Relaxed structures: Pm-3m RuAl(110) on P4mm BaTiO3(100)

4 cells of RuAl(110) on 3 of BaTiO3(100), with [1-10] along [001]; the film is strained by +0.1% and −4.1% in the plane and +1.5% along its normal. The learned potential PET-MAD placed the film on the substrate, for up to three pairs of terminations. DFT then relaxed up to 6 Å on each side of the interface, with the rest of the substrate held and the rest of the film rigid, and the same atoms of each slab alone.

The strained slab of Pm-3m RuAl(110) alone (24 Al and 24 Ru atoms), relaxed in r2SCAN+rVV10:
48
Lattice="0 4.0379 0 -11.9285 0 0 0 0 24" pbc="T T F"
Ru -10.765 1.998 6.69
Ru -7.783 1.998 6.69
Ru -4.801 1.998 6.69
Ru -1.818 1.998 6.69
Al -9.274 4.017 6.713
Al -6.292 4.017 6.713
Al -3.309 4.017 6.712
Al -0.328 4.017 6.712
Al -9.274 1.998 8.807
Al -6.292 1.998 8.807
Al -3.31 1.998 8.807
Al -0.328 1.998 8.807
Ru -10.765 4.017 8.824
Ru -7.783 4.017 8.824
Ru -4.801 4.017 8.824
Ru -1.819 4.017 8.824
Ru -10.765 1.999 10.931
Ru -7.783 1.999 10.931
Ru -4.801 1.999 10.931
Ru -1.819 1.999 10.931
Al -9.274 4.018 10.94
Al -6.292 4.018 10.94
Al -3.31 4.018 10.939
Al -0.328 4.018 10.939
Al -9.275 2 13.056
Al -6.293 2 13.056
Al -3.311 2 13.056
Al -0.329 2 13.056
Ru -10.766 4.019 13.07
Ru -7.784 4.019 13.07
Ru -4.801 4.019 13.07
Ru -1.819 4.019 13.07
Ru -10.766 1.997 15.169
Ru -7.784 1.997 15.169
Ru -4.802 1.997 15.169
Ru -1.82 1.997 15.169
Al -9.274 4.017 15.204
Al -6.292 4.017 15.204
Al -3.31 4.017 15.204
Al -0.328 4.017 15.204
Al -9.273 1.999 17.262
Al -6.291 1.999 17.262
Al -3.309 1.999 17.262
Al -0.327 1.999 17.262
Ru -10.764 4.018 17.317
Ru -7.782 4.018 17.317
Ru -4.8 4.018 17.317
Ru -1.818 4.018 17.317

The interface (24 Al, 15 Ba, 45 O, 24 Ru and 15 Ti atoms), relaxed in r2SCAN+rVV10:
123
Lattice="0 4.0379 0 -11.9285 0 0 0 0 44.8" pbc="T T F"
O -11.832 1.929 6.532
O -7.856 1.929 6.532
O -3.88 1.929 6.532
O -9.893 3.887 6.553
O -5.917 3.887 6.553
O -1.941 3.887 6.553
Ti -10.016 2.096 6.664
Ti -6.04 2.096 6.664
Ti -2.064 2.096 6.664
Ba -7.971 0.009 8.464
Ba -3.995 0.009 8.464
Ba -0.019 0.009 8.464
O -9.918 1.966 8.544
O -5.942 1.966 8.544
O -1.965 1.966 8.544
O -11.88 1.962 10.531
O -7.904 1.962 10.531
O -3.928 1.962 10.531
Ti -10.009 2.101 10.549
Ti -6.033 2.101 10.549
Ti -2.057 2.101 10.549
O -9.921 3.935 10.534
O -5.945 3.935 10.534
O -1.969 3.935 10.534
Ba -7.952 0.013 12.517
Ba -3.976 0.013 12.517
Ba 0 0.013 12.517
O -9.94 1.974 12.517
O -5.964 1.974 12.517
O -1.988 1.974 12.517
O -7.952 1.974 14.505
O -3.976 1.974 14.505
O 0 1.974 14.505
Ti -9.94 2.087 14.505
Ti -5.964 2.087 14.505
Ti -1.988 2.087 14.505
O -9.94 3.953 14.505
O -5.964 3.953 14.505
O -1.988 3.953 14.505
Ba -7.952 0.013 16.493
Ba -3.976 0.013 16.493
Ba 0 0.013 16.493
O -9.94 1.974 16.493
O -5.964 1.974 16.493
O -1.988 1.974 16.493
O -7.952 1.974 18.482
O -3.976 1.974 18.482
O 0 1.974 18.482
Ti -9.94 2.087 18.482
Ti -5.964 2.087 18.482
Ti -1.988 2.087 18.482
O -9.94 3.953 18.482
O -5.964 3.953 18.482
O -1.988 3.953 18.482
O -9.979 1.969 20.428
O -5.925 1.969 20.428
Ba -11.849 0.009 20.479
Ba -7.953 0.006 20.473
Ba -4.056 0.009 20.48
O -1.987 1.988 20.513
Ti -1.989 2.076 22.337
O -7.951 1.972 22.463
O -9.952 3.958 22.473
O -5.952 3.959 22.472
O -3.888 1.956 22.561
O -0.081 1.956 22.561
Ti -9.921 2.064 22.559
Ti -5.995 2.062 22.558
O -1.985 3.95 22.612
O -9.944 1.962 24.359
O -5.958 1.962 24.358
Ba -7.954 0.014 24.505
Ba -11.914 4.025 24.515
Ba -3.993 4.023 24.512
O -1.986 1.987 25.201
Ru -1.987 1.992 27.123
Ru -10.95 1.993 27.708
Ru -4.953 1.993 27.708
Ru -7.952 1.993 27.755
Al -9.452 4.012 27.863
Al -6.452 4.012 27.863
Al -3.444 4.012 27.86
Al -0.53 4.012 27.861
Al -3.478 1.994 29.841
Al -0.497 1.994 29.841
Al -9.459 1.993 29.858
Al -6.444 1.993 29.858
Ru -10.956 4.012 29.891
Ru -7.952 4.013 29.935
Ru -4.948 4.012 29.891
Ru -1.987 4.012 29.857
Ru -10.94 1.994 31.996
Ru -7.952 1.994 31.987
Ru -4.963 1.994 31.996
Ru -1.987 1.994 31.971
Al -9.457 4.013 32.011
Al -6.446 4.013 32.011
Al -3.469 4.013 32.01
Al -0.506 4.013 32.01
Al -9.443 1.994 34.117
Al -6.461 1.994 34.117
Al -3.479 1.994 34.117
Al -0.496 1.994 34.117
Ru -10.934 4.013 34.13
Ru -7.951 4.013 34.13
Ru -4.969 4.013 34.13
Ru -1.987 4.013 34.13
Ru -10.934 1.992 36.23
Ru -7.952 1.992 36.23
Ru -4.97 1.992 36.23
Ru -1.987 1.992 36.23
Al -9.442 4.011 36.265
Al -6.46 4.011 36.265
Al -3.478 4.011 36.265
Al -0.496 4.011 36.265
Al -9.441 1.993 38.322
Al -6.459 1.993 38.322
Al -3.477 1.993 38.322
Al -0.494 1.993 38.322
Ru -10.932 4.012 38.377
Ru -7.95 4.012 38.377
Ru -4.968 4.012 38.377
Ru -1.986 4.012 38.377
